Relaxed point defects in K2GaAlSe4 (I-42m)

Each is one defect in a periodic cell, named by the atoms that it adds and removes. Nearby atoms may have rearranged, and its site needn't be the most stable one. Unless it was free, the lattice is the bulk crystal's, which may come from another functional.

One Se vacancy (Al6Ga6K12Se23, charge +2), relaxed in r2SCAN:
47
Lattice="4.0328 4.0328 9.6967 -4.0328 -4.0328 9.6967 8.0655 -8.0655 0" pbc="T T T"
Se 5.359 -5.307 1.592
Se 2.766 -2.705 1.591
Ga 4.065 -4.003 3.214
Al -0.73 -0.733 3.836
Se 6.714 -6.824 4.908
Se 2.791 -5.276 4.85
Se 5.338 -2.738 4.852
Se 1.242 -1.361 4.909
K 4.009 -7.962 6.461
K 0.107 -4.065 6.46
Al 4.062 -4.009 6.462
K 8.069 -3.983 6.469
K 4.089 -0.002 6.467
Ga 0.019 0.015 6.569
Se 1.294 -6.78 8.083
Se 5.336 -5.3 8.061
Se 2.771 -2.73 8.059
Se 6.811 -1.254 8.098
Se 1.327 1.317 8.112
Se -1.277 -1.278 8.155
Ga 3.705 3.704 9.371
Al 0.024 -8.045 9.7
K 4.011 -7.911 9.672
K 0.157 -4.059 9.669
Ga 4.035 -4.033 9.686
K 7.944 -3.977 9.692
K 4.09 -0.126 9.692
Al 0.025 0.022 9.702
Se 6.783 -6.763 11.279
Se 2.762 -5.303 11.333
Se 10.798 -5.328 11.287
Se 5.306 -2.765 11.319
Se 1.301 -1.292 11.279
Ga 0.061 0.058 12.835
Al 4.035 -4.034 12.939
K 7.894 -3.911 12.906
K 4.161 -0.174 12.903
K 4.005 -8.004 12.95
K 0.063 -4.066 12.952
Se 1.433 1.421 14.403
Se 5.331 -5.315 14.538
Se 2.757 -2.735 14.538
Se -1.154 -1.155 14.536
Al 0.123 0.121 16.089
Ga 4.045 -4.023 16.157
Se 6.817 -6.726 17.71
Se 1.338 -1.256 17.712

One Se vacancy (Al6Ga6K12Se23, charge +1, atomic moments summing to 0.6 μB), relaxed in r2SCAN:
47
Lattice="4.0328 4.0328 9.6967 -4.0328 -4.0328 9.6967 8.0655 -8.0655 0" pbc="T T T"
Se 5.362 -5.292 1.586
Se 2.78 -2.705 1.586
Ga 4.069 -3.999 3.21
Al -0.732 -0.735 3.911
Se 2.793 -5.274 4.846
Se 5.343 -2.733 4.851
Se 6.716 -6.808 4.98
Se 1.256 -1.358 4.982
K 4.002 -8.005 6.462
K 0.063 -4.069 6.462
Al 4.064 -4.007 6.459
K 8.108 -3.968 6.462
K 4.102 0.035 6.459
Ga 0.039 0.037 6.611
Se 1.301 -6.772 8.065
Se 5.348 -5.294 8.057
Se 2.779 -2.72 8.055
Se 6.818 -1.25 8.086
Se 1.389 1.383 8.137
Se 6.817 -9.311 8.23
Ga 3.32 3.316 9.135
Al 0.034 -8.035 9.685
K 4.027 -7.973 9.661
K 0.093 -4.042 9.657
Ga 4.051 -4.018 9.672
K 8.007 -3.955 9.702
K 4.114 -0.067 9.7
Al 0.072 0.071 9.74
Se 6.8 -6.735 11.298
Se 2.771 -5.294 11.305
Se 5.325 -2.749 11.304
Se 1.326 -1.272 11.298
Se 2.72 2.721 11.449
K 4.018 -8.024 12.946
K 0.045 -4.051 12.945
Al 4.046 -4.025 12.91
K 7.954 -3.93 12.906
K 4.139 -0.116 12.904
Ga 0.092 0.09 12.867
Se 5.331 -5.304 14.503
Se 2.768 -2.735 14.502
Se -1.173 -1.173 14.486
Se 1.422 1.414 14.489
Ga 4.049 -4.019 16.132
Al 0.105 0.1 16.096
Se 6.802 -6.725 17.635
Se 1.34 -1.277 17.632

One Ga vacancy (Al6Ga5K12Se24, charge -3), relaxed in r2SCAN:
47
Lattice="4.0328 4.0328 9.6967 -4.0328 -4.0328 9.6967 8.0655 -8.0655 0" pbc="T T T"
Se 5.307 -5.308 1.618
Se 2.76 -2.756 1.617
Al 0.003 0.003 3.134
Ga 4.032 -4.033 3.233
Se 6.772 -6.766 4.865
Se 2.754 -5.307 4.863
Se 5.311 -2.758 4.859
Se 1.295 -1.297 4.865
Ga 0.001 0.001 6.424
K 4.016 -8.1 6.463
K -0.036 -4.051 6.466
Al 4.033 -4.032 6.473
K 8.099 -4.011 6.466
K 4.054 0.035 6.463
Se 6.801 -9.327 8.08
Se 1.276 -6.794 8.084
Se 5.319 -5.326 8.051
Se 2.746 -2.739 8.051
Se 6.79 -1.272 8.087
Se 1.269 1.265 8.075
K 4.05 -8.505 9.703
K 8.517 -4.05 9.704
K -0.448 -4.014 9.703
Ga 4.032 -4.034 9.66
Al 0.002 0.002 9.703
K 4.015 0.442 9.705
Se 6.785 -6.778 11.286
Se 2.741 -5.316 11.263
Se 5.324 -2.748 11.258
Se 1.283 -1.285 11.285
Se -2.662 -2.662 11.561
Se 2.664 2.665 11.569
Al 4.034 -4.032 12.847
K 4.12 -8.102 12.938
K 8.105 -4.117 12.938
K -0.039 -3.947 12.938
K 3.948 0.038 12.938
Ga -0.001 -0.002 12.977
Se 5.298 -5.299 14.452
Se 2.77 -2.764 14.452
Se 6.8 -9.325 14.608
Se 1.261 1.257 14.606
Ga 4.033 -4.033 16.127
Al 0 -0.001 16.319
Se 6.666 -6.66 17.549
Se 1.401 -1.405 17.552
Al 4.033 -4.033 19.381

One Ga vacancy (Al6Ga5K12Se24, charge -2, atomic moments summing to 0.6 μB), relaxed in r2SCAN:
47
Lattice="4.0328 4.0328 9.6967 -4.0328 -4.0328 9.6967 8.0655 -8.0655 0" pbc="T T T"
Se 5.309 -5.311 1.621
Se 2.758 -2.752 1.621
Ga 4.032 -4.033 3.241
Al -0.001 -0.001 3.29
Se 6.769 -6.76 4.914
Se 2.755 -5.305 4.87
Se 5.31 -2.76 4.867
Se 1.299 -1.302 4.914
K 4.015 -8.094 6.457
K -0.025 -4.049 6.455
Al 4.033 -4.032 6.485
K 8.089 -4.013 6.457
Ga 0 0 6.48
K 4.054 0.027 6.459
Se 6.785 -9.343 8.097
Se 1.281 -6.795 8.092
Se 5.321 -5.326 8.065
Se 2.746 -2.738 8.065
Se 6.786 -1.269 8.097
Se 1.283 1.28 8.092
K 4.025 -8.424 9.687
Al 0.001 -8.064 9.694
K -0.334 -4.04 9.685
Ga 4.033 -4.033 9.673
K 8.413 -4.026 9.687
Al 0.002 0.002 9.69
K 4.039 0.368 9.69
Se 6.777 -6.776 11.266
Se 2.744 -5.317 11.278
Se 5.323 -2.747 11.273
Se 1.289 -1.289 11.266
Se 10.795 -5.313 11.547
Se -2.731 -2.755 11.539
K 4.078 -8.069 12.923
K 8.065 -4.07 12.925
K 0.002 -3.996 12.926
Al 4.034 -4.031 12.865
Ga -0.002 -0.002 12.922
K 3.988 0.006 12.923
Se 9.331 -6.791 14.528
Se 5.299 -5.301 14.471
Se 2.768 -2.762 14.472
Se -1.272 -1.281 14.53
Ga 4.033 -4.033 16.14
Al -0.001 0.001 16.237
Se 6.69 -6.702 17.542
Se 1.378 -1.358 17.543

One Al vacancy (Al5Ga6K12Se24, charge -3), relaxed in r2SCAN:
47
Lattice="4.0328 4.0328 9.6967 -4.0328 -4.0328 9.6967 8.0655 -8.0655 0" pbc="T T T"
Ga -0.003 -0.003 0.119
Se 5.306 -5.315 1.559
Se 2.755 -2.757 1.558
Ga 4.029 -4.037 3.214
Se 2.754 -5.306 4.845
Se 5.307 -2.767 4.843
Se 6.641 -6.641 5.095
Se 1.422 -1.431 5.094
Ga -0.001 -0.002 6.324
K 4.051 -8.074 6.464
K 8.068 -4.053 6.467
K -0.01 -4.012 6.469
Al 4.03 -4.037 6.469
K 4.016 0 6.463
Se 6.8 -9.325 8.067
Se 1.277 -6.793 8.071
Se 5.299 -5.306 8.111
Se 2.765 -2.763 8.109
Se 6.786 -1.277 8.075
Se 1.264 1.261 8.063
K 4.109 -8.085 9.685
K 8.083 -4.114 9.686
K -0.019 -3.957 9.686
Ga 4.03 -4.036 9.745
Al 0.001 -0.001 9.66
K 3.952 0.015 9.685
Se -2.647 -2.647 11.069
Se 2.644 2.642 11.075
Se 6.783 -6.785 11.319
Se 1.277 -1.287 11.32
Se 2.735 -5.319 11.376
Se 5.327 -2.751 11.373
K 4.036 -8.499 12.924
K -0.445 -4.029 12.924
Al 4.031 -4.035 12.935
K 8.505 -4.042 12.925
Ga -0.006 -0.006 12.939
K 4.028 0.427 12.925
Se 5.318 -5.327 14.518
Se 2.746 -2.74 14.519
Se 6.792 -9.336 14.59
Se 1.264 1.259 14.584
Ga 4.031 -4.036 16.124
Al -0.003 -0.005 16.218
Se 6.766 -6.767 17.735
Se 1.297 -1.304 17.735
Al 4.032 -4.035 19.365

One Al vacancy (Al5Ga6K12Se24, charge -2, atomic moments summing to 0.6 μB), relaxed in r2SCAN:
47
Lattice="4.0328 4.0328 9.6967 -4.0328 -4.0328 9.6967 8.0655 -8.0655 0" pbc="T T T"
Ga 0.005 0.006 0.017
Se 5.31 -5.313 1.553
Se 2.748 -2.759 1.553
Ga 4.029 -4.037 3.202
Se 2.763 -5.316 4.834
Se 5.299 -2.757 4.829
Se 6.694 -6.655 5.082
Se 1.374 -1.411 5.088
Ga -0.006 -0.006 6.372
K 4.044 -8.073 6.467
K -0.008 -4.035 6.475
Al 4.032 -4.036 6.45
K 8.07 -4.032 6.47
K 4.028 0.006 6.462
Se 1.279 -6.79 8.064
Se 5.304 -5.308 8.083
Se 2.758 -2.763 8.082
Se 6.785 -1.279 8.064
Se 6.801 -9.315 8.151
Se 1.273 1.254 8.169
K 4.063 -8.027 9.69
K 8.02 -4.062 9.691
K 0.024 -3.996 9.693
Ga 4.03 -4.036 9.721
K 4.01 -0.064 9.688
Al -0.005 -0.005 9.749
Se 5.394 -10.711 11.039
Se 2.655 2.629 11.008
Se 6.784 -6.776 11.365
Se 2.737 -5.316 11.355
Se 5.322 -2.755 11.353
Se 1.278 -1.294 11.365
K 4.028 -8.408 12.925
K -0.4 -4.037 12.925
Al 4.03 -4.036 12.925
K 8.453 -4.032 12.928
K 4.036 0.329 12.928
Ga -0.004 -0.004 12.977
Se 5.318 -5.323 14.512
Se 2.746 -2.744 14.511
Se 6.778 -9.347 14.599
Se 1.284 1.275 14.594
Ga 4.032 -4.034 16.12
Al -0.001 -0.002 16.196
Se 6.761 -6.765 17.719
Se 1.298 -1.308 17.72
Al 4.031 -4.035 19.356

One interstitial Se atom (Al6Ga6K12Se25, charge -2), relaxed in r2SCAN:
49
Lattice="4.0328 4.0328 9.6967 -4.0328 -4.0328 9.6967 8.0655 -8.0655 0" pbc="T T T"
Se 2.788 -2.761 1.548
Se 5.309 -5.299 1.574
Ga 4.03 -4.011 3.157
Al 0.113 -0.059 3.367
Se 2.748 -5.297 4.808
Se 5.307 -2.767 4.835
Se 6.781 -6.862 4.866
Se 1.321 -1.344 4.993
K 7.846 -4.18 6.349
K 3.691 -8.128 6.433
K -0.043 -4.058 6.443
Al 3.97 -3.996 6.414
K 3.921 0.132 6.434
Ga -0.009 -0.019 6.544
Se 5.231 -5.299 8.016
Se 2.663 -2.695 7.979
Se 9.29 -6.716 8.14
Se 1.098 -6.523 8.065
Se 6.771 -9.307 8.165
Se 6.164 -1.008 8.189
K 3.858 -7.876 9.623
Ga 3.971 -3.931 9.6
K 7.988 -3.89 9.617
K 0.04 -3.977 9.718
Al 8.056 -8.043 9.751
K 3.806 0.095 9.779
Ga -3.524 -4.315 9.954
Se 2.706 -5.232 11.21
Se 5.242 -2.633 11.182
Se 6.795 -6.737 11.306
Se 1.243 -1.249 11.389
Se 2.914 2.7 11.464
Se -2.484 -2.844 11.638
Al 4.026 -3.955 12.778
K 4.073 -8.031 12.865
K 8.134 -3.976 12.861
K 4.121 -0.012 12.949
Ga 8.04 -7.992 13.02
K 0.106 -4.178 12.967
Se 5.383 -5.25 14.096
Se 2.729 -2.773 14.46
Se 9.372 -6.75 14.629
Se 6.79 -9.183 14.732
Ga 3.93 -4.142 16.151
Al 0.17 0.003 16.35
Se 5.19 -5.782 17.308
Se 1.489 -1.493 17.725
Se 7.489 -6.853 18.256
Al 4.042 -4.207 19.108

One interstitial Se atom (Al6Ga6K12Se25, charge -1, atomic moments summing to 0.7 μB), loosely relaxed in r2SCAN:
49
Lattice="4.0328 4.0328 9.6967 -4.0328 -4.0328 9.6967 8.0655 -8.0655 0" pbc="T T T"
Se 2.791 -2.756 1.543
Se 5.306 -5.289 1.645
Ga 4.028 -3.981 3.207
Al 0.069 -0.029 3.308
Se 6.751 -6.865 4.848
Se 2.732 -5.273 4.834
Se 5.288 -2.719 4.872
Se 1.304 -1.316 4.923
K 7.838 -4.262 6.36
K -0.003 -4.053 6.442
Al 3.96 -3.975 6.438
K 3.904 0.103 6.419
K 3.823 -8.061 6.454
Ga -0.007 -0.02 6.513
Se 1.165 -6.636 8.047
Se 5.209 -5.3 8.036
Se 2.668 -2.682 8.02
Se 6.789 -9.322 8.142
Se 9.302 -6.729 8.122
Se 6.302 -0.982 8.076
Ga 3.958 -3.947 9.637
Al 8.063 -8.056 9.728
K 3.97 -7.903 9.711
K 7.879 -4.12 9.744
K 0.029 -4.02 9.698
K 3.89 0.089 9.734
Ga -3.62 -4.194 9.854
Se 5.258 -2.657 11.218
Se 6.777 -6.786 11.332
Se 2.712 -5.236 11.268
Se 1.278 -1.271 11.324
Se 2.872 2.772 11.348
Se -2.569 -2.78 11.551
Al 3.996 -3.919 12.838
K 4.026 -8.012 12.921
K 8.09 -3.968 12.908
K 4.099 0.024 12.918
K 0.067 -4.085 12.952
Ga 0.018 0.016 12.967
Se 5.297 -5.221 14.306
Se 2.729 -2.706 14.484
Se 1.354 1.293 14.532
Se 6.814 -9.231 14.67
Ga 4.008 -4.114 16.154
Al 0.229 -0.039 16.209
Se 5.047 -6.007 17.6
Se 1.464 -1.467 17.723
Se 7.543 -6.705 17.991
Al 4.056 -4.176 19.233

One interstitial K atom (Al6Ga6K13Se24, charge +1), relaxed in r2SCAN:
49
Lattice="4.0328 4.0328 9.6967 -4.0328 -4.0328 9.6967 8.0655 -8.0655 0" pbc="T T T"
Se 2.664 -2.593 1.566
Se 5.351 -4.963 1.732
Al 0.058 0.058 3.22
Ga 3.916 -3.79 3.261
Se 6.806 -6.732 4.811
Se 2.639 -5.189 4.754
Se 1.309 -1.218 4.844
Se 5.233 -2.613 4.909
K 4.045 -7.997 6.35
K 0.017 -3.995 6.425
K 8.016 -4.02 6.421
Al 3.813 -3.868 6.374
Ga 8.081 -8.008 6.467
K 4.057 0.038 6.491
Se 4.9 -5.321 7.898
Se 2.61 -2.582 8.036
Se 6.811 -9.315 8.06
Se 1.292 -6.748 8.059
Se 9.246 -6.688 8.186
Se 6.864 -1.282 8.158
Ga -3.754 -4.018 9.642
Ga 3.805 -3.937 9.643
K 9.139 -3.148 9.564
K 4.044 -8.021 9.679
Al -0.02 -7.886 9.713
K 0.023 -4 9.673
Al 0.026 -0.122 9.735
K 4.017 0.064 9.673
K 7.004 -4.847 9.785
Se 10.895 -5.196 11.237
Se 2.706 -5.279 11.325
Se -2.658 -2.706 11.34
Se 5.236 -2.732 11.256
Se 1.404 -1.374 11.267
Se 6.722 -7.148 11.462
K 0.016 -3.996 12.933
Al 4.004 -4.004 12.919
K 8.106 -3.936 12.906
K 4.047 0.049 12.868
K 4.01 -8.019 12.969
Ga 0.142 -0.195 12.973
Se 1.424 1.23 14.428
Se 5.322 -5.288 14.499
Se 2.755 -2.73 14.541
Se -1.17 -1.347 14.644
Al 0.272 -0.082 16.071
Ga 4.05 -4.018 16.153
Se 7.324 -6.641 17.581
Se 1.461 -1.373 17.744

One interstitial Ga atom (Al6Ga7K12Se24, charge +3), loosely relaxed in r2SCAN:
49
Lattice="4.0328 4.0328 9.6967 -4.0328 -4.0328 9.6967 8.0655 -8.0655 0" pbc="T T T"
Se 5.335 -5.303 1.627
Se 2.778 -2.741 1.613
Ga 4.058 -4.022 3.229
Al 0.025 0.005 3.24
Se 6.798 -6.764 4.834
Se 1.311 -1.284 4.847
Se 2.757 -5.301 4.869
Se 5.344 -2.725 4.864
Ga 8.079 -8.05 6.422
Al 3.911 -3.872 6.353
K 4.028 -8.015 6.468
K -0.039 -4.08 6.454
K 8.046 -3.992 6.469
K 4.121 0.075 6.45
Se 2.572 -2.527 7.893
Se 6.772 -9.325 8.045
Se 9.36 -6.744 8.041
Se 1.305 -6.769 8.102
Se 6.806 -1.264 8.1
Se 5.244 -5.218 8.165
Ga 3.71 -3.678 9.522
Al 0.062 -0.03 9.534
K 3.965 -8.348 9.659
Al 0.023 -8.053 9.705
Ga -3.994 -4.035 9.699
K -0.153 -4.025 9.67
K 8.387 -3.928 9.656
K 4.063 0.185 9.669
Ga 5.364 -5.322 10.622
Se 1.296 -1.266 11.244
Se 6.903 -6.882 11.294
Se 2.937 -5.344 11.26
Se 5.393 -2.903 11.256
Se -2.721 -2.762 11.334
Se 2.792 2.756 11.332
K -0.08 -4.082 12.938
K 4.115 0.112 12.936
K 4.081 -8.208 12.969
K 8.242 -4.051 12.97
Al 4.029 -3.987 13.066
Ga 0.253 -0.228 13.142
Se 5.344 -5.308 14.516
Se 2.74 -2.695 14.522
Se -1.236 -1.319 14.601
Se 1.352 1.26 14.592
Ga 4.054 -4.014 16.19
Al 0.047 -0.014 16.207
Se 6.823 -6.783 17.733
Se 1.328 -1.295 17.778

One interstitial Ga atom (Al6Ga7K12Se24, charge +1), relaxed in r2SCAN:
49
Lattice="4.0328 4.0328 9.6967 -4.0328 -4.0328 9.6967 8.0655 -8.0655 0" pbc="T T T"
Se 2.763 -2.661 1.515
Se 5.32 -5.214 1.628
Ga 4.069 -3.786 3.216
Al 0.074 -0.005 3.218
Se 6.735 -6.844 4.755
Se 1.306 -1.272 4.825
Se 2.644 -4.812 4.934
Se 5.423 -2.632 4.867
K 4.104 -8.226 6.33
Ga 8.057 -8.067 6.424
K 4.048 -0.01 6.44
K 0.013 -4.027 6.503
K 8.04 -4.044 6.476
Al 4.095 -3.829 6.507
Se 1.333 -6.814 8.01
Se 5.279 -5.288 8.014
Se -1.294 -1.297 8.046
Se 9.324 -6.797 8.072
Se 2.711 -2.654 8.079
Se 6.842 -1.293 8.085
K 4.033 -8.047 9.62
K 0.017 -4.07 9.647
Ga 3.911 -4.079 9.618
Ga -3.945 -4.026 9.603
Al 0.036 -0.088 9.639
K 4.094 -0.045 9.625
Al 0.038 -8.022 9.652
K 8.04 -4.047 9.786
Se 5.1 -2.737 11.208
Se 1.306 -1.426 11.217
Se 5.306 -10.814 11.268
Se 6.873 -6.895 11.321
Se 2.709 -5.39 11.266
Se 3.001 2.59 11.269
Ga 8.93 -5.402 12.767
K 4.017 -8.076 12.909
K 0.004 -4.069 12.894
Al 3.947 -4.082 12.868
Ga -0.023 -0.325 12.879
K 4.081 -0.078 12.876
K 7.393 -3.023 13.029
Se 5.346 -5.31 14.435
Se 2.749 -2.788 14.508
Se 1.41 0.872 14.533
Se -1.361 -1.402 14.555
Ga 4.061 -4.072 16.113
Al -0.068 -0.165 16.166
Se 6.785 -6.842 17.712
Se 1.317 -1.353 17.723

One interstitial Ga atom (Al6Ga7K12Se24, charge +2, atomic moments summing to 0.7 μB), relaxed in r2SCAN:
49
Lattice="4.0328 4.0328 9.6967 -4.0328 -4.0328 9.6967 8.0655 -8.0655 0" pbc="T T T"
Se 5.332 -5.301 1.605
Se 2.769 -2.73 1.578
Ga 4.041 -4.013 3.199
Al 0.021 0.017 3.247
Se 2.734 -5.285 4.817
Se 5.32 -2.706 4.812
Se 1.301 -1.268 4.845
Se 6.798 -6.76 4.851
Al 3.918 -3.884 6.336
K 4.038 -7.999 6.46
K -0.026 -4.07 6.457
K 8.03 -4.001 6.461
Ga 0.014 0.013 6.456
K 4.108 0.061 6.456
Se 2.569 -2.529 7.871
Se 6.788 -9.323 8.091
Se 1.31 -6.781 8.081
Se 9.357 -6.76 8.085
Se 5.182 -5.152 8.081
Se 6.811 -1.274 8.087
Ga 3.715 -3.675 9.534
Al 0.119 -0.087 9.623
K 3.968 -8.299 9.659
Al 0.021 -8.051 9.684
Ga -3.993 -4.034 9.705
K -0.109 -4.034 9.672
K 8.339 -3.936 9.657
K 4.067 0.147 9.672
Ga 5.41 -5.369 10.644
Se 2.829 -5.27 11.269
Se 5.309 -2.79 11.266
Se -2.727 -2.748 11.337
Se 1.404 -1.371 11.261
Se 2.783 2.768 11.338
Se 7.022 -6.994 11.437
K -0.066 -4.072 12.93
K 4.107 0.104 12.931
K 4.086 -8.168 12.962
K 8.205 -4.053 12.962
Al 3.989 -3.951 13.015
Ga 0.272 -0.244 13.11
Se 5.32 -5.288 14.478
Se 2.729 -2.691 14.55
Se -1.208 -1.347 14.619
Se 1.383 1.237 14.612
Ga 4.048 -4.017 16.169
Al 0.065 -0.029 16.2
Se 6.832 -6.793 17.732
Se 1.332 -1.298 17.798

One interstitial Al atom (Al7Ga6K12Se24, charge +3), loosely relaxed in r2SCAN:
49
Lattice="4.0328 4.0328 9.6967 -4.0328 -4.0328 9.6967 8.0655 -8.0655 0" pbc="T T T"
Se 5.334 -5.3 1.632
Se 2.778 -2.739 1.621
Ga 4.056 -4.022 3.236
Al 0.032 0.002 3.239
Se 6.802 -6.767 4.832
Se 1.314 -1.288 4.849
Se 2.758 -5.308 4.874
Se 5.348 -2.729 4.872
K -0.047 -4.076 6.447
Al 3.914 -3.879 6.356
Ga 0.016 0.015 6.424
K 4.115 0.078 6.445
K 4.039 -8.02 6.47
K 8.047 -4.006 6.473
Se 2.566 -2.527 7.887
Se 9.36 -6.747 8.045
Se 6.774 -9.319 8.051
Se 1.308 -6.768 8.11
Se 6.806 -1.268 8.108
Se 5.232 -5.213 8.198
Ga 3.688 -3.659 9.53
Al 0.056 -0.02 9.55
K 3.959 -8.368 9.659
Al 0.02 -8.05 9.711
Ga -3.985 -4.038 9.695
K -0.159 -4.027 9.666
K 8.404 -3.924 9.658
K 4.068 0.188 9.667
Al 5.328 -5.291 10.614
Se 1.302 -1.272 11.233
Se 6.879 -6.832 11.289
Se 2.954 -5.361 11.266
Se 5.401 -2.919 11.259
Se -2.715 -2.763 11.333
Se 2.798 2.754 11.329
K -0.066 -4.078 12.933
K 4.111 0.101 12.931
K 4.085 -8.215 12.973
K 8.25 -4.048 12.972
Al 4.039 -3.998 13.08
Ga 0.232 -0.21 13.104
Se 5.348 -5.313 14.533
Se 2.746 -2.703 14.524
Se -1.238 -1.316 14.58
Se 1.347 1.262 14.571
Ga 4.053 -4.013 16.2
Al 0.048 -0.016 16.185
Se 6.83 -6.793 17.724
Se 1.326 -1.296 17.764

One interstitial Al atom (Al7Ga6K12Se24, charge +2, atomic moments summing to 0.7 μB), loosely relaxed in r2SCAN:
49
Lattice="4.0328 4.0328 9.6967 -4.0328 -4.0328 9.6967 8.0655 -8.0655 0" pbc="T T T"
Se 5.359 -5.326 1.636
Se 2.805 -2.768 1.639
Al 0.054 -0.019 3.206
Ga 4.085 -4.051 3.28
Se 6.837 -6.799 4.795
Se 1.339 -1.308 4.793
Se 2.807 -5.332 4.902
Se 5.365 -2.774 4.901
K 0.055 -4.064 6.43
Ga 0.056 -0.021 6.393
K 4.102 -0.02 6.429
K 4.078 -8.048 6.454
Al 4.078 -4.045 6.511
K 8.077 -4.04 6.457
Se 2.694 -2.657 7.917
Se 5.45 -5.42 7.992
Se -1.251 -1.296 8.023
Se 1.336 1.283 8.019
Se 1.328 -6.793 8.122
Se 6.827 -1.29 8.127
Al 8.072 -8.036 9.524
K 3.997 -8.341 9.641
K -0.181 -4.11 9.628
K 8.382 -3.962 9.641
K 4.142 0.214 9.629
Al 0.049 -8.077 9.725
Ga -3.978 -4.05 9.668
Al 5.127 -5.092 10.274
Ga 2.99 -2.959 10.273
Se 6.755 -6.708 11.159
Se 2.945 -5.383 11.318
Se 5.413 -2.903 11.312
Se -2.696 -2.778 11.298
Se 1.237 -1.21 11.274
Se 2.812 2.735 11.3
K -0.016 -4.067 12.928
K 4.098 0.05 12.927
K 4.057 -8.184 12.951
K 8.219 -4.022 12.95
Ga 8.078 -8.052 13.057
Al 4.131 -4.095 13.102
Se 2.807 -2.768 14.525
Se 5.41 -5.378 14.597
Se -1.275 -1.286 14.578
Se 1.319 1.3 14.571
Ga 4.092 -4.057 16.219
Al 0.036 -0.003 16.161
Se 6.831 -6.791 17.733
Se 1.329 -1.297 17.712

Se in place of one K atom (Al6Ga6K11Se25, charge +1), relaxed in r2SCAN:
48
Lattice="4.0328 4.0328 9.6967 -4.0328 -4.0328 9.6967 8.0655 -8.0655 0" pbc="T T T"
Se 5.489 -4.918 1.324
Se 2.708 -2.687 1.517
Ga 4.04 -3.831 3.178
Al 0.002 -0.035 3.241
Se 2.875 -5.29 4.686
Se 5.423 -2.697 4.753
Se 1.314 -1.326 4.81
Se 6.789 -6.837 4.864
Al 4.125 -4.022 6.324
K -0.022 -3.99 6.367
K 4.073 -0.019 6.432
K 8.122 -4.065 6.541
Ga 0.021 -0.069 6.467
K 3.996 -8.112 7.067
Se 1.131 -6.628 7.851
Se 5.41 -5.293 7.938
Se 2.802 -2.75 7.924
Se 6.762 -1.275 8.042
Se -1.253 -1.337 8.083
Se 1.277 1.22 8.1
Ga 4.185 -3.951 9.459
K -0.093 -3.946 9.609
Al -0.017 -0.065 9.694
K 3.945 0.004 9.657
Ga 4.004 3.992 9.711
K 8.101 -4.18 9.759
Se 3.331 -7.53 10.559
Se 2.749 -5.279 11.104
Se 5.262 -10.838 11.312
Se 6.811 -6.856 11.339
Se 5.341 -2.838 11.266
Se 1.312 -1.361 11.276
Se 10.789 -5.336 11.357
Al 4.156 -4.114 12.925
K -0.109 -4.011 12.883
K 4.028 -0.013 12.875
Ga 0.062 -0.082 12.953
K 4.4 -8.345 13.22
K 8.132 -4.179 13.175
Se 2.729 -2.827 14.338
Se 5.346 -5.378 14.537
Se -1.141 -1.407 14.614
Se 1.3 1.211 14.594
Ga 3.956 -4.042 16.043
Al 0.03 -0.054 16.211
Se 6.736 -6.887 17.772
Se 1.299 -1.337 17.811
Al 3.904 -3.799 19.142

Se in place of one K atom (Al6Ga6K11Se25, charge +3), loosely relaxed in r2SCAN:
48
Lattice="4.0328 4.0328 9.6967 -4.0328 -4.0328 9.6967 8.0655 -8.0655 0" pbc="T T T"
Se 5.406 -5.448 1.446
Se 2.724 -2.713 1.567
Al 7.928 -8.024 3.156
Ga 3.59 -3.482 3.626
Se 1.342 -1.137 4.638
Se 6.746 -6.743 4.769
Se 2.75 -5.233 4.925
Se 5.286 -2.6 4.95
Ga 8.083 -8.022 6.396
K 7.929 -4.12 6.35
K 0.134 -3.813 6.416
K 3.952 0.028 6.504
K 4.259 -7.988 6.591
Al 4.073 -3.989 6.593
Se 9.334 -6.752 8.048
Se -1.228 -1.273 8.027
Se 5.305 -5.32 8.126
Se 2.738 -2.732 8.129
Se 6.741 -1.334 8.114
Se 1.54 -7.183 8.276
Se 3.086 -9.197 9.573
Ga 4.013 3.706 9.634
Al 8.025 -8.024 9.663
K 7.918 -4.158 9.679
K 0.091 -3.971 9.707
K 3.948 -0.125 9.702
Al 7.931 -0.089 9.727
Ga 4.044 -4.032 9.764
Se 4.99 -10.66 11.055
Se 6.755 -6.744 11.27
Se 1.237 -1.247 11.29
Se 2.696 2.667 11.292
Se 2.718 -5.193 11.415
Se 5.356 -2.727 11.372
K 4.062 -7.862 12.712
Ga 8.067 -7.955 12.877
K 3.963 -0.081 12.907
K 7.978 -4.084 12.99
Al 4.079 -3.988 12.995
K 0.164 -3.783 13.005
Se 5.356 -5.372 14.549
Se 1.402 1.353 14.493
Se 6.819 -9.22 14.606
Se 2.902 -2.694 14.713
Al 0.32 -0.071 15.996
Ga 4.085 -4.193 16.189
Se 6.667 -6.996 17.703
Se 1.411 -1.332 17.727

Se in place of one K atom (Al6Ga6K11Se25, charge -1), loosely relaxed in r2SCAN:
48
Lattice="4.0328 4.0328 9.6967 -4.0328 -4.0328 9.6967 8.0655 -8.0655 0" pbc="T T T"
Se 2.737 -2.808 1.64
Se 5.155 -5.642 1.942
Al 0.035 -0.033 3.23
Ga 3.991 -4.045 3.331
Se 1.344 -1.304 4.829
Se 6.818 -6.851 4.864
Se 2.717 -5.255 4.928
Se 5.321 -2.746 4.871
K 8.07 -4.062 6.273
K -0.085 -3.822 6.429
Al 4.049 -4.003 6.51
Ga 0.053 -0.043 6.481
K 4.068 -0.023 6.453
K 4.16 -8.187 6.971
Se 1.488 -6.385 7.486
Se 5.35 -5.255 8.101
Se 2.78 -2.694 8.1
Se -1.173 -1.327 8.145
Se 6.892 -1.2 8.083
Se 1.332 1.262 8.081
Se 2.039 -7.69 9.368
K 0.075 -4.186 9.661
K 8.099 -4.112 9.702
Ga 4.067 -3.993 9.735
Al 0.068 -0.009 9.708
K 4.046 0.001 9.696
Ga 4.049 3.953 9.673
Al 7.997 -0.325 10
Se 6.87 -6.772 11.288
Se -2.712 -2.861 11.284
Se 5.38 -2.699 11.333
Se 1.341 -1.301 11.303
Se 2.778 2.705 11.348
Se 2.739 -5.114 11.415
K 3.996 -8.048 12.243
K 0.01 -4.018 12.915
Ga 0.038 -0.016 12.911
K 4.043 0.002 12.935
Al 4.057 -3.917 12.959
K 8.011 -4.154 13.172
Se 5.268 -5.328 14.497
Se 2.744 -2.665 14.54
Se -1.266 -1.332 14.487
Se 1.26 1.233 14.6
Ga 4.081 -3.956 16.104
Al -0.007 -0.125 16.152
Se 6.745 -6.974 17.727
Se 1.336 -1.368 17.749
